Relaxed crystal structures

Co2ZrGe (Pnma), relaxed in r2SCAN:
{"group": "Pnma", "cell": {"a": 6.916, "b": 6.432, "c": 5.19}, "sites": [["Zr", "4c", 0.034, 0.25, 0.1424], ["Co", "8d", 0.1911, 0.0584, 0.5839], ["Ge", "4c", 0.3919, 0.25, 0.8621]]}
